Relaxed structures: InP/In0.0625Al0.75Ga0.1875As on In0.0625Al0.75Ga0.1875As(110)

Each layer is strained to the substrate's lattice, and an alloy is one quasirandom cell.

Bulk InP, strained in its (110) plane (InP), relaxed in r2SCAN+rVV10:
{"group": "Imm2", "cell": {"a": 4.023, "b": 4.273, "c": 5.689}, "sites": [["In", "2b", 0, 0.5, 0.0059], ["P", "2a", 0, 0, 0.2441]]}

Bulk In0.0625Al0.75Ga0.1875As, strained in its (110) plane (12 Al, 16 As, 3 Ga and 1 In atoms), relaxed in r2SCAN+rVV10:
32
Lattice="8.0455 0 0 0 11.378 0 0 0 8.0473" pbc="T T T"
As 2.104 4.181 1.007
As 5.938 4.18 1.006
In -0.001 5.688 1.006
Al 4.023 5.686 1.004
As 2.012 9.954 1.006
As 6.035 9.956 1.005
Al 0.002 11.374 1.007
Al 4.022 11.376 1.006
As -0.001 1.421 3.016
As 4.023 1.402 3.028
Al 2.022 2.817 3.034
Al 6.023 2.822 3.036
As 4.021 7.11 3.017
Al 2.027 8.556 3.033
Al 6.017 8.557 3.033
As 0 7.197 3.112
Ga 0.001 0.002 5.03
Al 4.021 0.006 5.029
As 2.014 4.267 5.026
As 6.033 4.267 5.029
Ga 0.002 5.69 5.032
Al 4.024 5.693 5.031
As 2.026 9.977 5.03
As 6.019 9.978 5.03
As 0 7.198 6.949
As 4.026 1.4 7.03
As 8.043 1.42 7.044
Ga 2.022 2.82 7.021
Al 6.023 2.826 7.023
As 4.023 7.112 7.042
Al 2.028 8.557 7.027
Al 6.018 8.557 7.027

A superlattice of the two layers (24 Al, 32 As, 6 Ga, 34 In and 32 P atoms), relaxed in r2SCAN:
128
Lattice="8.0455 0 0 0 11.378 0 0 0 33.1852" pbc="T T T"
P 2.01 4.151 0.993
P 6.037 4.151 1.002
In 4.022 5.658 1.046
P 2.013 9.838 1.002
P 6.034 9.839 1.001
In 0.002 11.35 1.048
In 0.002 5.659 1.069
In 4.022 11.352 1.053
P 0.001 1.312 3.193
P 4.023 1.313 3.195
In 2.012 2.808 3.154
In 6.035 2.806 3.161
P 0.001 7.005 3.204
P 4.023 7 3.192
In 2.013 8.498 3.164
In 6.033 8.497 3.163
P 2.012 4.156 5.305
P 6.035 4.157 5.308
In 0.001 5.649 5.334
In 4.023 5.65 5.334
P 2.013 9.849 5.309
P 6.034 9.848 5.309
In 0.001 11.341 5.334
In 4.023 11.341 5.333
P 0.001 1.315 7.474
P 4.023 1.316 7.469
In 2.012 2.807 7.452
In 6.035 2.807 7.454
P 0.001 7.01 7.462
P 4.023 7.004 7.474
In 2.014 8.499 7.454
In 6.033 8.499 7.453
P 2.012 4.161 9.594
P 6.035 4.161 9.594
In 0.001 5.651 9.592
In 4.023 5.652 9.617
P 2.013 9.85 9.597
P 6.034 9.85 9.597
In 0.001 11.342 9.619
In 4.023 11.344 9.61
P 4.023 1.328 11.746
In 2.01 2.814 11.737
In 6.037 2.813 11.737
P 0.001 7 11.729
In 2.014 8.491 11.732
In 6.033 8.491 11.732
P 0.001 1.317 11.766
P 4.023 6.994 11.771
P 2.012 4.152 13.888
P 6.034 4.152 13.887
In 0.001 5.649 13.867
In 4.023 5.651 13.928
P 2.018 9.858 13.86
P 6.028 9.858 13.86
In 0 11.342 13.914
In 4.023 11.347 13.88
P 0 7.078 15.948
In 2.026 2.782 16.016
In 6.02 2.781 16.015
In 2.033 8.536 16.013
In 6.013 8.536 16.013
P 0 1.29 16.092
P 4.023 1.257 16.069
P 4.023 6.993 16.096
Al 0 0.057 18.1
Al 4.023 0.053 18.094
In 0 5.755 18.081
Al 4.023 5.751 18.097
As 2.109 4.271 18.162
As 5.936 4.27 18.16
As 2.01 10.045 18.164
As 6.035 10.045 18.165
As 4.023 1.472 20.114
As 8.044 1.495 20.105
As 4.022 7.185 20.108
Al 2.023 2.885 20.159
Al 6.022 2.888 20.158
As 0 7.267 20.196
Al 2.027 8.623 20.156
Al 6.017 8.623 20.157
Ga 0 0.073 22.122
Al 4.02 0.077 22.121
As 2.015 4.337 22.143
As 6.03 4.338 22.144
Ga 0.001 5.758 22.124
Al 4.023 5.763 22.123
As 2.026 10.048 22.146
As 6.018 10.049 22.147
As 4.026 1.47 24.127
As 8.04 1.491 24.137
Ga 2.021 2.891 24.135
Al 6.021 2.897 24.134
As 4.022 7.183 24.134
As 8.045 7.265 24.05
Al 2.026 8.625 24.139
Al 6.018 8.626 24.139
Al 0.001 0.065 26.143
Al 4.021 0.065 26.148
Al 4.022 5.758 26.142
As 2.105 4.254 26.167
As 5.936 4.251 26.165
In 8.043 5.761 26.165
As 2.01 10.024 26.164
As 6.035 10.025 26.163
As 8.044 1.493 28.143
As 4.021 7.189 28.145
As 4.022 1.46 28.173
Al 2.024 2.882 28.189
Al 6.019 2.887 28.191
Al 2.027 8.633 28.196
Al 6.015 8.634 28.197
As 8.044 7.277 28.274
Ga 0.001 0.07 30.149
Al 4.024 5.765 30.145
Al 4.021 0.074 30.182
As 2.015 4.347 30.172
As 6.031 4.345 30.178
Ga 0 5.76 30.189
As 2.02 10.043 30.207
As 6.024 10.045 30.208
As 4.027 1.535 32.131
As 8.041 1.523 32.118
As 4.023 7.211 32.114
Ga 2.008 2.913 32.176
Al 6.036 2.922 32.186
As 0 7.208 32.155
Al 2.01 8.594 32.194
Al 6.035 8.594 32.194
